Relaxed structures: I4/mmm NbPd3(001) on Fm-3m Co2FeAl(100)

1 cell of NbPd3(001) on 1 of Co2FeAl(100), with [010] along [011]; the film is strained by +2.4% and +2.4% in the plane and −2.4% along its normal. The learned potential PET-MAD placed the film on the substrate, for up to three pairs of terminations. DFT then relaxed up to 6 Å on each side of the interface, with the rest of the substrate held and the rest of the film rigid, and the same atoms of each slab alone.

The interface (5 Al, 10 Co, 5 Fe, 3 Nb and 9 Pd atoms), relaxed in r2SCAN+rVV10:
32
Lattice="3.9907 0 0 0 3.9907 0 0 0 38.4" pbc="T T F"
Co 1.995 0 7.133
Co 0 1.995 7.133
Fe 0 0 8.544
Al 1.995 1.995 8.544
Co 1.995 0 9.955
Co 0 1.995 9.955
Al 0 0 11.366
Fe 1.995 1.995 11.366
Co 1.995 0 12.776
Co 0 1.995 12.776
Fe 0 0 14.187
Al 1.995 1.995 14.187
Co 1.996 0 15.607
Co 0.001 1.995 15.614
Al 0.002 0 17.012
Fe 1.997 1.995 17.012
Co 1.998 0 18.464
Co 0.002 1.995 18.465
Fe 0.003 0 19.82
Al 1.998 1.995 19.84
Pd 0.004 1.995 21.509
Nb 2.001 0 21.801
Pd 2.002 1.995 23.642
Pd 0.007 0 23.654
Pd 2.002 0 25.591
Nb 0.007 1.995 25.613
Pd 2.003 1.995 27.526
Pd 0.007 3.99 27.526
Nb 2.004 0.004 29.52
Pd 0.004 1.996 29.491
Pd 0.007 0.001 31.304
Pd 2.002 1.996 31.304

The strained slab of I4/mmm NbPd3(001) alone (3 Nb and 9 Pd atoms), relaxed in r2SCAN+rVV10:
12
Lattice="3.9907 0 0 0 3.9907 0 0 0 23.04" pbc="T T F"
Pd 0.015 1.991 6.704
Nb 2.012 0.002 6.792
Pd 2.011 1.994 8.638
Pd 0.016 3.989 8.638
Nb 0.016 1.995 10.645
Pd 2.011 3.988 10.612
Pd 2.012 1.993 12.537
Pd 0.016 3.989 12.536
Nb 2.013 0.003 14.53
Pd 0.013 1.994 14.502
Pd 2.011 1.995 16.314
Pd 0.016 3.99 16.314

The interface (5 Al, 10 Co, 5 Fe, 3 Nb and 9 Pd atoms), relaxed in r2SCAN+rVV10:
32
Lattice="3.9907 0 0 0 3.9907 0 0 0 38.4" pbc="T T F"
Al 0 0 7.197
Fe 1.995 1.995 7.197
Co 1.995 0 8.608
Co 0 1.995 8.608
Fe 0 0 10.019
Al 1.995 1.995 10.019
Co 1.995 0 11.43
Co 0 1.995 11.43
Al 0 0 12.841
Fe 1.995 1.995 12.841
Co 1.995 0 14.252
Co 0 1.995 14.252
Fe 0 0 15.659
Al 1.995 1.995 15.664
Co 1.995 0 17.081
Co 0 1.995 17.081
Al 0 0 18.465
Fe 1.996 1.995 18.51
Co 1.995 0 19.919
Co 0 1.995 19.919
Pd 1.996 1.995 21.547
Nb 0 0 21.602
Pd 1.996 0 23.561
Pd 0.001 1.995 23.561
Nb 1.996 1.995 25.493
Pd 0 3.99 25.498
Pd 0.001 1.995 27.425
Pd 1.996 3.99 27.425
Nb 0.001 0.004 29.419
Pd 1.993 1.995 29.39
Pd 1.996 0.001 31.203
Pd 0 1.996 31.203

The interface (5 Al, 10 Co, 5 Fe, 3 Nb and 9 Pd atoms), relaxed in r2SCAN+rVV10:
32
Lattice="3.9907 0 0 0 3.9907 0 0 0 38.4" pbc="T T F"
Co 1.995 0 7.106
Co 0 1.995 7.106
Fe 0 0 8.517
Al 1.995 1.995 8.517
Co 1.995 0 9.928
Co 0 1.995 9.928
Al 0 0 11.339
Fe 1.995 1.995 11.339
Co 1.995 0 12.75
Co 0 1.995 12.75
Fe 0 0 14.161
Al 1.995 1.995 14.161
Co 1.995 0 15.584
Co 0 1.995 15.584
Al 0 0 16.987
Fe 1.995 1.995 16.985
Co 1.995 0 18.448
Co 0 1.995 18.448
Fe 0 0 19.783
Al 1.995 1.995 19.876
Pd 1.995 0 21.552
Pd 0 1.995 21.552
Nb 1.996 1.996 23.532
Pd 0 3.99 23.461
Pd 1.996 0 25.438
Pd 0.001 1.995 25.438
Nb 3.989 0 27.371
Pd 1.999 1.994 27.412
Pd 0.002 1.994 29.369
Pd 2 3.99 29.37
Nb 1.997 2 31.213
Pd 0.001 3.99 31.276

The strained slab of I4/mmm NbPd3(001) alone (3 Nb and 9 Pd atoms), relaxed in r2SCAN+rVV10:
12
Lattice="3.9907 0 0 0 3.9907 0 0 0 23.04" pbc="T T F"
Pd 0.002 1.994 6.73
Pd 1.997 3.99 6.73
Nb 1.997 1.995 8.534
Pd 0.002 3.989 8.523
Pd 0.002 1.994 10.518
Pd 1.997 3.989 10.519
Pd 2 1.992 12.448
Nb 3.99 3.989 12.407
Pd 0.004 1.992 14.405
Pd 2.001 3.988 14.406
Nb 1.998 1.998 16.25
Pd 0.002 3.988 16.312
